Relaxed structures: Im-3m Li(111) on P63/mmc TaS2(0001)

4 cells of Li(111) on 9 of TaS2(0001), with [01-1] along [11-20]; the film is strained by +1.4% and +1.4% in the plane and −0.5% along its normal. The learned potential PET-MAD placed the film on the substrate, for up to three pairs of terminations. DFT then relaxed up to 6 Å on each side of the interface, with the rest of the substrate held and the rest of the film rigid, and the same atoms of each slab alone.

The interface (Li48S36Ta18), relaxed in r2SCAN+rVV10:
102
Lattice="9.9658 0 0 -4.9829 8.6307 0 0 0 34.56" pbc="T T F"
S -0.005 1.924 6.837
S 3.317 1.924 6.837
S 6.639 1.924 6.837
S -1.666 4.801 6.837
S 1.656 4.801 6.837
S 4.978 4.801 6.837
S -3.327 7.677 6.837
S -0.005 7.677 6.837
S 3.317 7.677 6.837
Ta -0.003 0.008 8.397
Ta 3.319 0.008 8.397
Ta 6.641 0.008 8.397
Ta -1.664 2.885 8.397
Ta 1.658 2.885 8.397
Ta 4.98 2.885 8.397
Ta -3.325 5.761 8.397
Ta -0.003 5.761 8.397
Ta 3.319 5.761 8.397
S -0.001 1.929 9.942
S 3.321 1.929 9.942
S 6.643 1.929 9.942
S -1.662 4.806 9.942
S 1.66 4.806 9.942
S 4.982 4.806 9.942
S -3.323 7.683 9.942
S -0.001 7.683 9.942
S 3.321 7.683 9.942
S 4.954 0.949 12.842
S 8.344 0.949 12.843
S 6.649 3.877 12.847
S 1.666 6.699 12.847
S 1.664 0.952 12.912
S 0.024 3.851 12.851
S 3.308 3.851 12.852
S -1.667 6.72 12.914
S 4.994 6.72 12.916
Ta 6.645 0 14.334
Ta -1.645 2.892 14.342
Ta 4.973 2.89 14.34
Ta 1.663 2.89 14.397
Ta -3.321 5.772 14.438
Ta 0.011 5.755 14.395
Ta 3.314 5.754 14.4
Ta -4.973 8.629 14.434
Ta -1.669 8.63 14.433
S 5.019 0.985 15.933
S 8.275 0.985 15.934
S 6.647 3.801 15.932
S -0.005 3.832 16.001
S 3.339 3.826 16.001
S 1.662 6.752 15.976
S 1.663 1.052 16.085
S -1.57 6.668 16.096
S 4.896 6.668 16.101
Li -3.32 7.672 16.919
Li 6.649 0.002 17.344
Li -1.659 2.887 17.341
Li 5 2.883 17.34
Li 1.678 4.865 17.263
Li 3.711 0.238 17.626
Li 9.59 0.253 17.633
Li 6.667 5.309 17.614
Li 1.676 2.28 18.155
Li -0.628 6.126 18.298
Li 4.002 6.136 18.329
Li 6.667 1.916 19.545
Li -0.664 3.425 20.013
Li 4.029 3.424 20.011
Li 1.685 7.508 20.012
Li -3.308 7.682 19.971
Li 4.238 0.492 20.636
Li 9.083 0.504 20.639
Li 6.668 4.742 20.612
Li 1.672 4.807 20.737
Li 1.664 1.877 21.606
Li 4.201 6.263 21.639
Li -0.867 6.258 21.65
Li 6.646 1.933 22.165
Li -0.846 3.375 22.923
Li 4.137 3.375 22.923
Li -3.337 7.691 22.923
Li 1.646 7.691 22.923
Li 4.137 0.504 23.791
Li 9.12 0.504 23.791
Li 1.646 4.82 23.791
Li 6.628 4.82 23.791
Li 1.643 1.946 24.913
Li 6.626 1.946 24.913
Li -0.848 6.262 24.913
Li 4.135 6.262 24.913
Li -0.849 3.384 25.951
Li 4.134 3.384 25.951
Li -3.34 7.699 25.951
Li 1.643 7.699 25.951
Li 4.129 0.512 26.6
Li 9.112 0.512 26.6
Li 1.638 4.828 26.6
Li 6.621 4.828 26.6
Li 1.638 1.952 27.898
Li 6.621 1.952 27.898
Li -0.854 6.267 27.898
Li 4.129 6.267 27.898

The strained slab of Im-3m Li(111) alone (Li48), relaxed in r2SCAN+rVV10:
48
Lattice="9.9658 0 0 -4.9829 8.6307 0 0 0 24" pbc="T T F"
Li -0.807 3.352 6.48
Li 4.176 3.352 6.48
Li -3.298 7.667 6.48
Li 1.685 7.667 6.48
Li 4.175 0.474 7.676
Li 9.158 0.474 7.676
Li 1.684 4.79 7.676
Li 6.667 4.79 7.676
Li 1.682 1.913 8.366
Li 6.665 1.913 8.366
Li -0.809 6.228 8.366
Li 4.174 6.228 8.366
Li -0.808 3.348 9.472
Li 4.175 3.348 9.472
Li -3.3 7.663 9.472
Li 1.683 7.663 9.472
Li 4.173 0.469 10.528
Li 9.156 0.469 10.528
Li 1.681 4.784 10.528
Li 6.664 4.784 10.528
Li 1.682 1.905 11.441
Li 6.665 1.905 11.441
Li -0.809 6.22 11.441
Li 4.174 6.22 11.441
Li -0.81 3.341 12.514
Li 4.173 3.341 12.514
Li -3.302 7.656 12.514
Li 1.681 7.656 12.514
Li 4.172 0.47 13.383
Li 9.155 0.47 13.383
Li 1.681 4.785 13.383
Li 6.664 4.785 13.383
Li 1.678 1.912 14.505
Li 6.661 1.912 14.505
Li -0.813 6.227 14.505
Li 4.17 6.227 14.505
Li -0.814 3.349 15.543
Li 4.169 3.349 15.543
Li -3.305 7.665 15.543
Li 1.678 7.665 15.543
Li 4.164 0.478 16.192
Li 9.147 0.478 16.192
Li 1.673 4.793 16.192
Li 6.656 4.793 16.192
Li 1.673 1.917 17.49
Li 6.656 1.917 17.49
Li -0.818 6.232 17.49
Li 4.165 6.232 17.49
